Relaxed structures from a DFT study of GaMe3 adsorbed on GaN(0001), with NH2 on three in four of the top Ga atoms and NH3 on the rest

They can include metastable forms and reference structures, such as a clean host or a free molecule. Learned potentials proposed many of the starting structures, and made any amorphous part.

A slab (C3Ga49H45N60), relaxed in r2SCAN+rVV10 with the first 57 atoms held:
157
Lattice="11.0056 0 0 -5.5028 9.5311 0 0 0 33" pbc="T T F"
H 1.828 0.011 5
H -0.904 1.588 5
H 1.828 3.165 5
H 7.331 3.188 5
H 4.598 4.766 5
H 7.33 6.342 5
H 1.827 6.365 5
H -0.904 7.942 5
H 1.828 9.52 5
N 7.339 0.003 6.02
N 4.586 1.588 5.954
N 10.085 1.588 6.02
N 1.836 3.18 6.02
N 7.339 3.174 6.02
N -0.917 4.766 5.954
N 4.582 4.766 6.02
N -3.667 6.357 6.02
N 1.836 6.351 6.02
N -0.921 7.942 6.02
N 4.586 7.943 5.954
N -3.667 9.528 6.02
Ga 3.708 0.068 6.603
Ga 0.917 1.588 6.64
Ga 6.341 1.589 6.604
Ga 3.708 3.109 6.603
Ga -1.795 3.245 6.604
Ga 0.839 4.766 6.603
Ga 6.42 4.766 6.64
Ga -1.795 6.286 6.603
Ga 3.708 6.422 6.603
Ga 0.917 7.943 6.64
Ga 6.342 7.943 6.603
Ga 3.708 9.463 6.604
N 3.668 0 8.56
N 9.171 0 8.56
N 0.917 1.589 8.56
N 6.42 1.589 8.56
N -1.834 3.177 8.56
N 3.668 3.177 8.56
N 0.917 4.766 8.56
N 6.42 4.766 8.56
N -1.834 6.354 8.56
N 3.668 6.354 8.56
N -4.586 7.943 8.56
N 0.917 7.943 8.56
Ga 1.834 0 9.198
Ga 7.337 0 9.198
Ga -0.917 1.589 9.198
Ga 4.586 1.589 9.198
Ga 1.834 3.177 9.198
Ga 7.337 3.177 9.198
Ga -0.917 4.766 9.198
Ga 4.586 4.766 9.198
Ga -3.668 6.354 9.198
Ga 1.834 6.354 9.198
Ga -0.917 7.943 9.198
Ga 4.586 7.943 9.198
N 1.835 0.001 11.142
N -0.912 1.585 11.134
N 4.584 1.588 11.147
N 1.833 3.172 11.139
N 7.335 3.185 11.137
N -0.918 4.768 11.141
N 4.59 4.767 11.139
N 1.836 6.362 11.139
N 7.332 6.354 11.145
N -0.915 7.94 11.143
N 4.586 7.942 11.15
N 1.828 9.528 11.136
Ga 9.163 0.005 11.781
Ga 0.916 1.585 11.8
Ga 6.426 1.592 11.777
Ga 3.667 3.184 11.781
Ga 9.173 3.171 11.774
Ga 0.923 4.769 11.773
Ga 6.417 4.768 11.804
Ga 3.668 6.348 11.791
Ga -1.839 6.356 11.789
Ga -4.583 7.947 11.793
Ga 0.917 7.944 11.805
Ga -1.834 9.525 11.791
N 9.153 0.007 13.72
N 0.916 1.583 13.735
N 6.43 1.598 13.716
N 3.668 3.187 13.728
N 9.176 3.166 13.709
N 0.925 4.771 13.707
N 6.413 4.769 13.747
N -1.844 6.35 13.739
N 3.672 6.339 13.74
N 0.915 7.944 13.744
N -4.584 7.955 13.747
N -1.827 9.523 13.743
Ga 4.593 1.596 14.283
Ga -0.909 4.754 14.286
Ga 4.574 7.949 14.296
Ga 1.843 0.016 14.41
Ga 7.322 0.004 14.399
Ga -0.915 1.583 14.391
Ga 1.824 3.179 14.38
Ga 7.347 3.185 14.38
Ga 4.588 4.749 14.413
Ga 1.831 6.353 14.398
Ga 7.326 6.357 14.399
Ga -0.911 7.927 14.406
N 7.136 0.083 16.308
N 1.984 0.169 16.309
N 10.091 1.44 16.302
N 4.634 1.649 16.275
N 1.694 3.205 16.27
N 7.483 3.304 16.273
N -0.854 4.663 16.271
N 7.116 6.403 16.295
N 1.889 6.452 16.308
N -0.872 7.722 16.304
N 4.441 8.055 16.278
N 4.582 4.862 16.394
H -0.007 4.113 16.524
H 3.806 5.508 16.549
H 5.414 5.468 16.506
H 4.463 9.066 16.534
H 5.472 1.111 16.571
H 3.764 1.238 16.631
H 1.837 2.246 16.591
H 4.701 2.612 16.611
H -1.721 4.191 16.581
H 0.99 6.854 16.584
H 3.543 7.622 16.557
H 7.954 0.506 16.736
H -0.091 1.906 16.674
H 9.323 1.982 16.688
H 7.34 2.41 16.732
H 2.448 3.715 16.718
H 6.749 3.882 16.666
H 1.874 5.537 16.747
H -0.779 5.609 16.652
H -3.751 7.323 16.693
H -1.772 7.459 16.686
H 5.191 7.553 16.748
H 1.63 8.672 16.69
H -2.888 9.03 16.73
H 1.116 0.158 16.835
H -0.516 8.503 16.843
H 7.64 5.737 16.851
H 6.147 2.316 18.705
Ga 4.599 4.455 18.659
H 2.768 2.562 18.799
H 5.661 6.838 18.833
H 7.137 3.769 18.912
H 1.982 4.143 18.89
H 3.887 6.959 18.871
C 6.163 3.325 19.124
C 2.885 3.589 19.154
C 4.744 6.361 19.19
H 6.093 3.21 20.211
H 2.92 3.542 20.248
H 4.771 6.403 20.283

A slab (C3Ga49H45N60), relaxed in r2SCAN+rVV10 with the first 57 atoms held:
157
Lattice="11.0056 0 0 -5.5028 9.5311 0 0 0 33" pbc="T T F"
H 1.828 0.011 5
H -0.904 1.588 5
H 1.828 3.165 5
H 7.331 3.188 5
H 4.598 4.766 5
H 7.33 6.342 5
H 1.827 6.365 5
H -0.904 7.942 5
H 1.828 9.52 5
N 7.339 0.003 6.02
N 4.586 1.588 5.954
N 10.085 1.588 6.02
N 1.836 3.18 6.02
N 7.339 3.174 6.02
N -0.917 4.766 5.954
N 4.582 4.766 6.02
N -3.667 6.357 6.02
N 1.836 6.351 6.02
N -0.921 7.942 6.02
N 4.586 7.943 5.954
N -3.667 9.528 6.02
Ga 3.708 0.068 6.603
Ga 0.917 1.588 6.64
Ga 6.341 1.589 6.604
Ga 3.708 3.109 6.603
Ga -1.795 3.245 6.604
Ga 0.839 4.766 6.603
Ga 6.42 4.766 6.64
Ga -1.795 6.286 6.603
Ga 3.708 6.422 6.603
Ga 0.917 7.943 6.64
Ga 6.342 7.943 6.603
Ga 3.708 9.463 6.604
N 3.668 0 8.56
N 9.171 0 8.56
N 0.917 1.589 8.56
N 6.42 1.589 8.56
N -1.834 3.177 8.56
N 3.668 3.177 8.56
N 0.917 4.766 8.56
N 6.42 4.766 8.56
N -1.834 6.354 8.56
N 3.668 6.354 8.56
N -4.586 7.943 8.56
N 0.917 7.943 8.56
Ga 1.834 0 9.198
Ga 7.337 0 9.198
Ga -0.917 1.589 9.198
Ga 4.586 1.589 9.198
Ga 1.834 3.177 9.198
Ga 7.337 3.177 9.198
Ga -0.917 4.766 9.198
Ga 4.586 4.766 9.198
Ga -3.668 6.354 9.198
Ga 1.834 6.354 9.198
Ga -0.917 7.943 9.198
Ga 4.586 7.943 9.198
N 1.835 0.005 11.146
N -0.91 1.585 11.136
N 4.585 1.59 11.148
N 1.832 3.173 11.139
N 7.336 3.182 11.134
N -0.917 4.767 11.148
N 4.589 4.762 11.14
N 1.831 6.359 11.138
N 7.332 6.354 11.139
N -0.913 7.943 11.141
N 4.585 7.943 11.144
N 1.83 9.528 11.138
Ga 9.166 0.004 11.782
Ga 0.917 1.591 11.807
Ga 6.427 1.592 11.782
Ga 3.662 3.18 11.79
Ga 9.169 3.166 11.774
Ga 0.926 4.765 11.781
Ga 6.422 4.766 11.8
Ga 3.666 6.35 11.778
Ga -1.841 6.361 11.783
Ga -4.584 7.946 11.787
Ga 0.917 7.943 11.806
Ga -1.831 9.527 11.79
N 9.161 0.007 13.722
N 6.432 1.598 13.722
N 3.651 3.181 13.739
N 9.171 3.159 13.71
N 0.929 4.764 13.729
N 6.425 4.768 13.736
N 3.663 6.348 13.715
N -1.847 6.359 13.73
N 0.916 7.942 13.745
N -4.588 7.952 13.736
N -1.822 9.525 13.741
N 0.918 1.594 13.751
Ga 4.594 1.596 14.298
Ga -0.919 4.758 14.256
Ga 4.571 7.943 14.293
Ga 1.843 0.007 14.388
Ga 7.329 0.001 14.397
Ga 10.09 1.582 14.4
Ga 1.817 3.184 14.417
Ga 7.345 3.188 14.394
Ga 4.589 4.769 14.386
Ga 1.84 6.358 14.406
Ga 7.321 6.358 14.402
Ga -0.91 7.927 14.406
N -0.934 4.707 16.224
N 7.208 0.067 16.309
N 2.012 0.165 16.273
N 10.117 1.434 16.307
N 4.741 1.664 16.29
N 7.503 3.296 16.303
N 4.677 4.656 16.283
N 1.918 6.439 16.31
N 7.128 6.432 16.299
N -0.843 7.732 16.306
N 4.47 7.939 16.282
N 1.912 3.134 16.4
H 2.021 2.111 16.513
H -1.819 4.245 16.517
H 3.577 7.475 16.544
H 5.599 1.137 16.551
H 4.818 2.664 16.556
H 2.857 3.485 16.561
H -0.143 4.183 16.599
H 5.463 5.25 16.561
H -0.87 5.663 16.586
H 1.006 6.778 16.622
H 4.492 8.92 16.603
H 8.065 0.463 16.69
H 3.916 1.261 16.732
H -0.005 1.754 16.691
H 9.43 2.04 16.745
H 7.454 2.372 16.721
H 6.689 3.771 16.683
H 1.995 5.52 16.737
H -3.659 7.346 16.678
H 5.257 7.402 16.657
H -1.732 7.524 16.742
H 1.702 8.649 16.675
H -2.764 9.108 16.661
H 3.89 5.081 16.762
H 7.618 5.737 16.85
H -0.403 8.483 16.826
H 1.191 0.068 16.858
Ga 1.521 3.358 18.671
H -0.073 5.46 18.746
H 0.5 0.943 18.822
H -1.052 3.976 18.828
H 4.112 3.771 18.872
H 3.248 5.317 18.884
H 2.268 0.864 18.963
C -0.097 4.427 19.104
C 1.384 1.455 19.212
C 3.199 4.271 19.2
H -0.076 4.477 20.198
H 1.292 1.453 20.303
H 3.206 4.275 20.295

A slab (C3Ga49H45N60), relaxed in r2SCAN+rVV10 with the first 57 atoms held:
157
Lattice="11.0056 0 0 -5.5028 9.5311 0 0 0 33" pbc="T T F"
H 1.828 0.011 5
H -0.904 1.588 5
H 1.828 3.165 5
H 7.331 3.188 5
H 4.598 4.766 5
H 7.33 6.342 5
H 1.827 6.365 5
H -0.904 7.942 5
H 1.828 9.52 5
N 7.339 0.003 6.02
N 4.586 1.588 5.954
N 10.085 1.588 6.02
N 1.836 3.18 6.02
N 7.339 3.174 6.02
N -0.917 4.766 5.954
N 4.582 4.766 6.02
N -3.667 6.357 6.02
N 1.836 6.351 6.02
N -0.921 7.942 6.02
N 4.586 7.943 5.954
N -3.667 9.528 6.02
Ga 3.708 0.068 6.603
Ga 0.917 1.588 6.64
Ga 6.341 1.589 6.604
Ga 3.708 3.109 6.603
Ga -1.795 3.245 6.604
Ga 0.839 4.766 6.603
Ga 6.42 4.766 6.64
Ga -1.795 6.286 6.603
Ga 3.708 6.422 6.603
Ga 0.917 7.943 6.64
Ga 6.342 7.943 6.603
Ga 3.708 9.463 6.604
N 3.668 0 8.56
N 9.171 0 8.56
N 0.917 1.589 8.56
N 6.42 1.589 8.56
N -1.834 3.177 8.56
N 3.668 3.177 8.56
N 0.917 4.766 8.56
N 6.42 4.766 8.56
N -1.834 6.354 8.56
N 3.668 6.354 8.56
N -4.586 7.943 8.56
N 0.917 7.943 8.56
Ga 1.834 0 9.198
Ga 7.337 0 9.198
Ga -0.917 1.589 9.198
Ga 4.586 1.589 9.198
Ga 1.834 3.177 9.198
Ga 7.337 3.177 9.198
Ga -0.917 4.766 9.198
Ga 4.586 4.766 9.198
Ga -3.668 6.354 9.198
Ga 1.834 6.354 9.198
Ga -0.917 7.943 9.198
Ga 4.586 7.943 9.198
N 1.839 0.004 11.147
N -0.911 1.585 11.138
N 4.584 1.584 11.149
N 1.829 3.17 11.135
N 7.337 3.182 11.135
N -0.921 4.766 11.145
N 4.592 4.763 11.133
N 1.831 6.361 11.136
N 7.335 6.355 11.146
N -0.916 7.941 11.147
N 4.588 7.947 11.144
N 1.829 9.529 11.137
Ga 9.164 0.005 11.784
Ga 0.917 1.586 11.808
Ga 6.426 1.594 11.783
Ga 3.663 3.182 11.776
Ga 9.171 3.168 11.782
Ga 0.921 4.764 11.773
Ga 6.421 4.764 11.799
Ga 3.669 6.349 11.77
Ga -1.838 6.356 11.792
Ga -4.582 7.949 11.791
Ga 0.916 7.946 11.8
Ga -1.833 9.525 11.803
N 9.154 0.006 13.725
N 0.92 1.583 13.749
N 6.429 1.601 13.721
N 3.659 3.186 13.711
N 9.174 3.162 13.721
N 0.923 4.763 13.708
N 6.42 4.765 13.734
N 3.669 6.347 13.703
N 0.917 7.947 13.742
N -4.586 7.958 13.743
N -1.84 6.35 13.751
N -1.82 9.516 13.769
Ga 4.592 1.609 14.292
Ga -0.908 4.75 14.289
Ga 4.569 7.942 14.289
Ga 1.844 0.01 14.423
Ga 7.324 0.008 14.404
Ga 10.093 1.576 14.401
Ga 1.831 3.18 14.395
Ga 7.344 3.189 14.4
Ga 4.584 4.765 14.387
Ga 1.841 6.35 14.367
Ga 7.314 6.355 14.391
Ga -0.894 7.915 14.405
N 7.155 0.119 16.308
N 1.915 0.187 16.327
N 10.088 1.427 16.313
N 4.631 1.75 16.275
N 1.707 3.211 16.305
N 7.486 3.281 16.31
N -0.873 4.647 16.28
N 4.612 4.671 16.297
N 1.907 6.448 16.262
N 7.101 6.415 16.276
N 4.429 7.941 16.276
N -0.938 7.809 16.385
H 4.674 2.767 16.513
H -0.019 4.11 16.538
H -1.91 7.536 16.534
H 3.521 7.486 16.513
H 5.472 1.255 16.613
H 1.821 2.238 16.601
H -1.738 4.155 16.573
H 5.407 5.247 16.581
H 1.048 6.885 16.587
H 4.463 8.922 16.595
H 8.033 0.41 16.728
H 3.777 1.354 16.673
H -0.112 1.92 16.689
H 9.303 1.951 16.692
H 7.346 2.353 16.702
H 2.507 3.678 16.722
H 6.71 3.816 16.689
H 3.814 5.155 16.699
H 1.877 5.534 16.699
H -0.824 5.566 16.716
H -3.782 7.335 16.68
H 5.194 7.392 16.67
H 1.484 8.736 16.714
H -0.87 8.775 16.699
H 1.008 0.216 16.781
H 7.612 5.757 16.849
H -3.009 9.076 16.852
H 5.747 0.356 18.771
H 0.837 5.35 18.78
H -2.503 5.547 18.803
Ga -0.698 7.46 18.833
H 3.974 0.4 18.89
H 1.834 6.807 18.938
H -3.314 7.123 18.912
C 0.885 6.35 19.217
C -2.424 6.561 19.203
C -0.628 9.398 19.208
H 0.884 6.219 20.305
H -2.461 6.463 20.294
H -0.559 9.522 20.293

The free adsorbate (C3GaH9), relaxed in r2SCAN+rVV10:
13
C3GaH9
Ga 0 0 0.001
C 0.144 1.955 0.024
H 0.689 2.3 -0.859
H 0.723 2.28 0.892
H -0.824 2.456 0.048
C -1.765 -0.854 -0.003
H -2.312 -0.582 0.903
H -1.715 -1.941 -0.06
H -2.36 -0.49 -0.844
C 1.621 -1.101 -0.019
H 1.653 -1.698 -0.935
H 2.538 -0.515 0.04
H 1.608 -1.81 0.812
